Relaxed point defects in AlSiCN (P3m1)

Each is one defect in a periodic cell, named by the atoms that it adds and removes. Nearby atoms may have rearranged, and its site needn't be the most stable one. Unless it was free, the lattice is the bulk crystal's, which may come from another functional.

One interstitial Li atom (Al39C39LiN39Si39, charge +1), relaxed in r2SCAN:
157
Lattice="10.8176 2.6767 5.0218 6.1815 5.3533 -10.0437 -1.5454 8.03 10.0437" pbc="T T T"
Si 6.132 7.165 -7.616
C 6.183 5.356 -6.995
Li 7.724 6.242 -6.183
Al 10.824 8.037 -5.021
Al 13.908 8.033 -5.018
Al 6.088 5.304 -4.929
Al 9.361 5.303 -4.928
Al 7.725 8.134 -4.93
N 7.724 4.477 -4.386
N 6.188 7.134 -4.385
N 9.261 7.134 -4.385
N 12.362 7.135 -4.368
N 4.579 4.433 -4.348
Si 7.725 4.462 -2.559
Si 6.178 7.14 -2.558
Si 9.272 7.14 -2.559
Si 12.36 7.137 -2.558
Si 15.448 7.137 -2.553
Si 4.634 9.816 -2.559
Si 10.814 9.818 -2.557
Si 13.894 9.816 -2.563
Si 4.613 4.452 -2.539
Si 7.726 9.839 -2.539
C 4.632 2.672 -1.994
C 3.08 5.354 -1.989
C 6.174 5.352 -2.014
C 9.276 5.352 -2.013
C 12.369 5.355 -1.989
C 4.636 8.029 -2.003
C 7.725 8.037 -2.014
C 10.813 8.031 -2.003
C 13.906 8.031 -1.998
C 6.175 10.711 -1.994
C 9.274 10.715 -1.99
C 12.357 10.709 -1.999
Al 1.543 2.679 -0.007
Al 4.646 2.68 -0.002
Al 3.083 5.353 0.011
Al 6.179 5.355 0.001
Al 9.27 5.354 0.002
Al 12.359 5.353 0.012
Al 4.632 8.027 0.003
Al 7.724 8.032 0
Al 10.808 8.032 0.004
Al 13.877 8.03 0.004
Al 6.178 10.696 -0.002
Al 9.275 10.712 0.011
Al 12.359 10.708 0.005
Al 15.442 10.712 0.001
N 3.093 1.785 0.646
N 7.723 4.463 0.647
N 6.18 7.139 0.647
N 9.265 7.139 0.648
N 6.179 12.488 0.646
N 1.542 4.45 0.665
N 4.634 4.462 0.65
N 10.812 4.463 0.652
N 3.09 7.135 0.656
N 12.347 7.137 0.657
N 4.636 9.812 0.653
N 7.727 9.816 0.651
N 10.816 9.815 0.656
N 13.906 9.811 0.654
N 9.268 12.498 0.665
N 12.361 12.491 0.655
N 15.453 12.493 0.653
Si 3.135 1.811 2.429
Si 6.18 12.439 2.427
Si 6.193 1.785 2.46
Si 1.543 4.463 2.47
Si 4.64 4.471 2.458
Si 7.724 4.463 2.458
Si 10.813 4.463 2.46
Si 3.089 7.139 2.463
Si 6.181 7.14 2.459
Si 9.268 7.138 2.459
Si 12.353 7.14 2.465
Si 4.63 9.806 2.459
Si 7.732 9.807 2.459
Si 10.819 9.815 2.464
Si 13.906 9.814 2.465
Si 9.276 12.491 2.47
Si 12.364 12.49 2.463
C 1.544 2.67 3.049
C 4.65 2.685 3.019
C 7.729 2.679 3.023
C 3.088 5.351 3.024
C 6.181 5.357 3.019
C 9.269 5.354 3.016
C 12.36 5.353 3.021
C 1.545 8.029 3.027
C 4.634 8.028 3.022
C 7.726 8.03 3.02
C 10.811 8.031 3.025
C 3.094 10.709 3.029
C 6.181 10.691 3.019
C 9.271 10.709 3.025
C 12.363 10.707 3.026
C 7.722 13.386 3.05
C 10.817 13.385 3.027
C 13.908 13.384 3.025
Al 10.81 2.676 5.014
Al -0.015 5.376 5.028
Al 3.102 5.38 5.025
Al 6.178 5.359 5.022
Al 9.257 5.361 5.011
Al 1.541 8.03 5.029
Al 4.638 8.035 5.025
Al 7.723 8.031 5.023
Al 10.816 8.024 5.027
Al 3.075 10.687 5.028
Al 6.182 10.703 5.022
Al 9.288 10.683 5.027
Al 12.366 10.705 5.029
Al 10.844 13.382 5.027
Al 13.912 13.383 5.027
N 1.545 4.524 5.696
N 4.63 4.465 5.676
N 7.721 4.463 5.674
N 10.809 4.464 5.667
N 6.179 7.141 5.676
N 9.268 7.139 5.676
N 3.093 7.152 5.68
N 1.536 9.808 5.681
N 4.634 9.822 5.674
N 7.728 9.819 5.675
N 10.826 9.803 5.681
N 9.325 12.461 5.697
N 12.374 12.489 5.681
N 13.911 15.171 5.685
Si -0.004 7.142 7.486
Si 3.094 7.145 7.488
Si 6.179 7.142 7.485
Si 9.264 7.147 7.483
Si 1.541 9.811 7.486
Si 4.636 9.819 7.485
Si 7.727 9.818 7.486
Si 10.821 9.811 7.489
Si 9.291 12.48 7.507
Si 12.366 12.491 7.489
C 9.254 5.361 8.043
C 1.543 8.028 8.047
C 4.636 8.037 8.047
C 7.723 8.036 8.045
C 6.181 10.714 8.04
C 10.816 8.024 8.05
C 9.275 10.701 8.053
Al 1.549 8.027 10.038
Al 4.638 8.031 10.049
Al 7.722 8.033 10.048
Al 6.184 10.708 10.045
Al 9.268 10.708 10.054
N 4.639 9.815 10.697
N 7.725 9.815 10.699
N 10.812 9.823 10.703
Si 7.726 9.815 12.506
C 9.27 10.709 13.066
